Relaxed point defects in ZnBeSe2 (Pna21)

Each is one defect in a periodic cell, named by the atoms that it adds and removes. Nearby atoms may have rearranged, and its site needn't be the most stable one. Unless it was free, the lattice is the bulk crystal's, which may come from another functional.

Be in place of one Se atom (Be17Se31Zn16, charge -3, atomic moments summing to 0.6 μB), loosely relaxed in r2SCAN:
64
Lattice="-6.5852 -7.6503 6.2827 6.5852 -7.6503 6.2827 -6.5852 7.6503 6.2827" pbc="T T T"
Se 0.635 -2.745 2.486
Be -0.516 -0.915 3.17
Se -3.763 -3.013 5.399
Se -0.436 -0.865 5.426
Se -3.942 -6.6 5.644
Se 2.626 -6.626 5.62
Se -0.636 -4.891 5.646
Se -3.942 1.027 5.659
Be -6.096 -6.691 6.317
Be 0.5 -6.707 6.34
Be -2.79 -4.77 6.318
Be 3.792 -4.825 6.273
Zn 0.58 -2.88 6.328
Zn -2.728 -1.021 6.326
Be -6.081 0.877 6.321
Be -2.72 2.835 6.308
Zn -5.998 4.754 6.315
Zn -6.011 -3.007 6.709
Se 3.648 -4.72 8.507
Se 0.443 -6.816 8.588
Se -6.191 -6.748 8.552
Se -2.849 -4.637 8.565
Se -6.148 0.823 8.578
Se -2.863 2.975 8.565
Se 0.659 -10.392 8.661
Se -2.667 -8.706 8.805
Se 3.934 -8.726 8.791
Se 0.629 -2.769 8.785
Be -5.822 -2.592 8.782
Se -2.562 -1.03 8.769
Zn -7.125 -4.319 9.025
Zn -3.921 -6.658 9.432
Zn -3.869 0.919 9.445
Be -3.814 -10.515 9.45
Be 2.705 -10.537 9.459
Be -0.469 -8.687 9.472
Zn 2.714 -6.723 9.498
Zn -0.613 -4.802 9.482
Be -3.837 -2.755 9.459
Be -0.472 -0.925 9.458
Zn -7.145 2.861 9.467
Be -7.109 -0.998 9.552
Zn -6.02 -2.941 10.886
Se -3.743 -10.633 11.696
Se -0.421 -8.575 11.708
Se -10.322 -3.007 11.685
Se -3.635 -3.004 11.741
Se -0.437 -0.864 11.712
Se -0.675 -12.585 11.836
Se -7.087 -0.81 11.773
Se -3.93 -6.605 11.903
Se -7.255 -4.956 11.905
Se -0.617 -4.937 11.938
Zn -2.659 -8.602 12.608
Be -6.097 -6.656 12.592
Be -2.767 -4.806 12.614
Zn -9.317 -0.979 12.639
Zn -2.727 -0.982 12.631
Se -6.111 -6.784 14.847
Se -2.827 -4.694 14.859
Se -2.666 -8.724 15.067
Be -3.811 -10.54 15.704
Zn -7.113 -4.684 15.682
Zn -3.866 -6.713 15.759

Se in place of one Zn atom (Be40Se81Zn39, charge +2), relaxed in r2SCAN:
160
Lattice="0 15.3006 0 6.5852 7.6503 -12.5655 -13.1703 7.6503 -6.2827" pbc="T T T"
Se -6.115 16.127 -16.593
Se -2.831 18.26 -16.585
Se -6.123 23.825 -16.586
Se -2.834 25.936 -16.605
Se -2.645 14.234 -16.394
Se -2.638 21.908 -16.377
Se -5.936 27.835 -16.39
Se -5.937 20.183 -16.269
Be -3.795 12.436 -15.7
Be -7.1 14.322 -15.701
Be -0.507 14.336 -15.704
Zn -3.852 16.231 -15.663
Zn -7.218 18.072 -15.672
Zn -0.545 18.174 -15.688
Be -3.7 20.085 -15.694
Be -0.486 21.995 -15.698
Be -7.144 22.078 -15.702
Zn -3.854 23.933 -15.67
Zn -0.565 25.833 -15.696
Zn -7.181 25.852 -15.681
Se -3.739 12.324 -13.458
Se 2.852 12.319 -13.462
Se -7.033 14.449 -13.459
Se -0.442 14.451 -13.459
Se -3.732 19.979 -13.466
Se 2.851 19.972 -13.46
Se -7.031 22.102 -13.471
Se -0.44 22.103 -13.456
Se -0.641 10.413 -13.256
Se 2.642 16.378 -13.266
Se 2.644 24.002 -13.261
Se -3.931 16.36 -13.238
Se -7.222 18.063 -13.248
Se -0.643 18.063 -13.25
Se -3.933 24.019 -13.243
Se -7.23 25.714 -13.249
Be -2.777 10.522 -12.564
Zn -6.002 12.424 -12.556
Zn 0.565 12.421 -12.554
Zn -2.708 14.344 -12.551
Zn -9.302 14.352 -12.565
Be -6.068 16.249 -12.563
Be 0.5 16.261 -12.565
Be -9.374 18.165 -12.571
Be -2.777 18.158 -12.564
Be 3.798 18.17 -12.559
Zn 0.58 20.072 -12.554
Zn -9.311 22 -12.564
Zn -2.706 22.016 -12.551
Be -6.069 23.92 -12.569
Be 0.499 23.916 -12.562
Be -9.368 25.816 -12.573
Be 3.729 10.505 -12.542
Zn 3.76 14.357 -12.519
Zn -5.998 20.078 -12.549
Zn 3.861 21.993 -12.545
Se 0.443 8.499 -10.318
Se -9.428 10.624 -10.312
Se -2.841 10.631 -10.321
Se 3.73 10.63 -10.317
Se -6.137 16.146 -10.319
Se 0.442 16.15 -10.321
Se -9.426 18.282 -10.324
Se -2.844 18.276 -10.322
Se 3.738 18.282 -10.317
Se -6.136 23.798 -10.323
Se 3.937 6.59 -10.107
Se -5.937 12.539 -10.114
Se 0.647 12.542 -10.116
Se -9.236 14.246 -10.11
Se -2.644 14.237 -10.113
Se 3.924 14.248 -10.103
Se -5.939 20.189 -10.115
Se 0.643 20.19 -10.113
Se -9.232 21.886 -10.122
Se -2.647 21.889 -10.115
Be -10.396 12.447 -9.519
Zn -3.863 8.603 -9.42
Zn 2.698 8.588 -9.412
Zn -7.146 10.529 -9.426
Zn -0.575 10.532 -9.421
Be -3.796 12.44 -9.429
Be 2.769 12.44 -9.413
Be -7.086 14.336 -9.436
Be -0.51 14.341 -9.426
Zn -3.863 16.248 -9.418
Zn -10.457 16.266 -9.431
Zn 2.696 16.275 -9.41
Zn -7.155 18.175 -9.417
Zn -0.579 18.18 -9.422
Be -10.385 20.089 -9.428
Be -3.797 20.088 -9.435
Be 2.776 20.093 -9.429
Be -7.093 21.991 -9.433
Be -0.511 21.988 -9.43
Zn -10.446 23.889 -9.419
Se 2.847 4.673 -7.178
Se -0.449 6.805 -7.178
Se -10.217 12.344 -7.189
Se -3.734 12.326 -7.181
Se 2.843 12.322 -7.177
Se -7.021 14.447 -7.18
Se -0.447 14.451 -7.179
Se -10.323 19.979 -7.176
Se -3.74 19.979 -7.186
Se -7.024 22.102 -7.185
Se -10.509 8.699 -6.967
Se -3.939 8.72 -6.976
Se 2.651 8.713 -6.973
Se -7.237 10.425 -6.972
Se -0.645 10.411 -6.978
Se -10.517 16.388 -6.977
Se -3.934 16.367 -6.974
Se 2.654 16.367 -6.973
Se -7.22 18.067 -6.974
Se -0.643 18.058 -6.973
Zn 0.572 4.771 -6.312
Zn -2.723 6.709 -6.292
Be -12.604 8.521 -6.251
Be -6.071 8.603 -6.287
Be 0.509 8.616 -6.304
Be -2.781 10.516 -6.291
Se -12.597 12.426 -6.284
Zn -5.987 12.421 -6.262
Zn 0.569 12.422 -6.278
Zn -2.714 14.355 -6.276
Be -6.064 16.273 -6.284
Be 0.514 16.257 -6.302
Be -9.346 18.186 -6.283
Be -2.785 18.169 -6.303
Zn -12.577 20.069 -6.26
Zn -6 20.076 -6.272
Zn -9.274 21.984 -6.263
Be -9.338 10.437 -6.234
Zn -9.242 14.471 -6.221
Be -12.611 16.348 -6.234
Se -6.142 8.493 -4.042
Se 0.451 8.507 -4.045
Se -2.845 10.628 -4.039
Se 0.462 16.131 -4.045
Se -6.137 16.152 -4.036
Se -2.864 18.274 -4.046
Se -5.935 4.893 -3.829
Se 0.631 4.885 -3.823
Se -2.655 6.587 -3.837
Se -5.937 12.541 -3.827
Se 0.648 12.536 -3.832
Se -2.643 14.234 -3.83
Zn -0.591 2.856 -3.236
Be -3.805 4.787 -3.151
Be -0.521 6.701 -3.228
Zn -3.876 8.604 -3.152
Be -0.51 14.329 -3.152
Zn -0.582 10.536 -3.15
Be -3.798 12.438 -3.144
Zn -3.874 16.236 -3.145
Se -0.518 6.955 -0.925
Se -0.455 14.437 -0.895
Se -0.706 2.591 -0.744
Se -0.649 10.414 -0.696

Se in place of one Be atom (Be39Se81Zn40, charge +2), relaxed in r2SCAN:
160
Lattice="0 15.3006 0 6.5852 7.6503 -12.5655 -13.1703 7.6503 -6.2827" pbc="T T T"
Se -2.831 18.287 -16.595
Se -6.135 23.8 -16.601
Se -2.847 25.926 -16.601
Se -2.64 14.215 -16.382
Se -5.932 20.203 -16.386
Se -2.653 21.883 -16.392
Se -5.94 27.824 -16.382
Se -6.13 16.16 -16.298
Be -3.799 12.417 -15.683
Be -7.145 14.243 -15.656
Be -0.491 14.333 -15.699
Zn -0.548 18.179 -15.691
Be -3.791 20.094 -15.685
Be -7.102 22.008 -15.703
Be -0.515 21.991 -15.705
Zn -3.866 23.898 -15.694
Zn -7.179 25.807 -15.69
Zn -0.578 25.825 -15.698
Zn -3.724 16.253 -15.635
Zn -7.233 18.301 -15.629
Se 2.823 12.343 -13.462
Se -0.443 14.455 -13.457
Se -3.738 19.975 -13.451
Se 2.83 19.956 -13.468
Se -7.026 22.104 -13.461
Se -0.453 22.102 -13.46
Se -3.737 12.32 -13.449
Se -7.039 14.441 -13.438
Se -0.65 10.411 -13.256
Se 2.644 16.367 -13.259
Se -0.644 18.056 -13.252
Se -3.939 24.014 -13.256
Se 2.625 24.019 -13.263
Se -7.226 25.71 -13.253
Se -3.927 16.359 -13.222
Se -7.233 18.07 -13.221
Be -2.784 10.506 -12.564
Be -6.076 16.259 -12.553
Be 0.512 16.263 -12.558
Be -9.38 18.165 -12.554
Be -2.774 18.173 -12.555
Be 3.792 18.155 -12.557
Zn 0.554 20.071 -12.553
Zn -9.293 21.997 -12.579
Zn -2.719 22.011 -12.552
Be -6.071 23.911 -12.567
Be 0.482 23.911 -12.564
Be -9.361 25.819 -12.582
Be 3.673 10.53 -12.528
Zn -5.999 12.405 -12.546
Zn 0.544 12.423 -12.541
Zn -9.319 14.35 -12.549
Zn -2.701 14.338 -12.539
Zn 3.856 14.366 -12.546
Zn -5.997 20.091 -12.542
Zn 3.704 21.988 -12.498
Se 0.44 8.495 -10.321
Se -9.406 10.646 -10.329
Se -2.846 10.628 -10.32
Se 3.715 10.616 -10.306
Se -6.135 16.146 -10.314
Se 0.446 16.149 -10.314
Se -9.437 18.274 -10.311
Se -2.837 18.279 -10.316
Se 3.734 18.274 -10.317
Se -6.133 23.796 -10.319
Se 3.92 6.586 -10.093
Se -5.935 12.543 -10.111
Se 0.637 12.54 -10.106
Se -9.237 14.236 -10.109
Se -2.646 14.236 -10.104
Se 3.934 14.233 -10.109
Se -5.933 20.184 -10.106
Se 0.639 20.187 -10.113
Se -9.217 21.86 -10.129
Se -2.649 21.886 -10.111
Zn -10.404 23.889 -9.557
Zn -3.861 8.599 -9.416
Zn 2.684 8.591 -9.391
Zn -7.133 10.529 -9.42
Zn -0.584 10.525 -9.419
Be -10.381 12.441 -9.432
Be -3.798 12.435 -9.426
Be 2.766 12.446 -9.42
Be -7.097 14.338 -9.43
Be -0.511 14.345 -9.422
Zn -10.46 16.246 -9.416
Zn 2.709 16.245 -9.417
Zn -3.863 16.253 -9.42
Zn -7.16 18.175 -9.42
Zn -0.573 18.176 -9.411
Be -10.39 20.081 -9.439
Be -3.794 20.087 -9.426
Be 2.765 20.071 -9.422
Be -7.077 21.984 -9.438
Be -0.517 21.988 -9.425
Se 2.848 4.672 -7.182
Se -0.45 6.802 -7.178
Se -10.32 12.325 -7.175
Se -3.73 12.323 -7.18
Se 2.847 12.32 -7.178
Se -7.034 14.456 -7.182
Se -0.438 14.458 -7.171
Se -10.325 19.96 -7.181
Se -3.728 19.974 -7.179
Se -6.982 22.095 -7.186
Se -10.191 8.689 -7.066
Se -3.927 8.714 -6.972
Se 2.647 8.713 -6.96
Se -7.188 10.425 -6.974
Se -0.647 10.406 -6.975
Se -10.526 16.362 -6.972
Se -3.943 16.365 -6.978
Se 2.655 16.364 -6.966
Se -7.226 18.063 -6.977
Se -0.639 18.059 -6.962
Zn 0.579 4.779 -6.297
Zn -2.714 6.703 -6.27
Se -12.635 8.618 -6.29
Be -6.05 8.612 -6.274
Be 0.504 8.61 -6.288
Be -2.78 10.513 -6.285
Be -9.276 10.605 -6.252
Zn 0.573 12.412 -6.305
Zn -5.984 12.455 -6.27
Zn -9.291 14.367 -6.265
Zn -2.714 14.36 -6.309
Be -12.656 16.263 -6.28
Be -6.078 16.263 -6.286
Be 0.518 16.265 -6.295
Be -9.356 18.144 -6.281
Be -2.785 18.159 -6.306
Zn -5.983 20.053 -6.269
Zn -12.539 12.551 -6.238
Zn -12.547 19.945 -6.226
Zn -9.181 21.864 -6.23
Se -2.871 18.274 -4.052
Se -6.138 8.494 -4.032
Se 0.447 8.498 -4.04
Se -2.851 10.628 -4.035
Se -6.143 16.145 -4.035
Se 0.453 16.15 -4.011
Se -2.667 14.239 -3.852
Se -5.943 4.884 -3.828
Se 0.659 4.91 -3.844
Se -2.651 6.579 -3.826
Se -5.943 12.544 -3.83
Se 0.646 12.524 -3.849
Zn -0.59 2.918 -3.278
Be -0.53 14.307 -3.261
Be -3.812 4.791 -3.153
Be -0.516 6.699 -3.156
Be -3.811 12.434 -3.157
Zn -3.868 8.593 -3.14
Zn -0.586 10.518 -3.15
Zn -3.879 16.246 -3.148
Se -0.607 14.218 -0.965
Se -0.465 6.828 -0.902
Se -0.808 3.023 -0.788
Se -0.659 10.392 -0.701
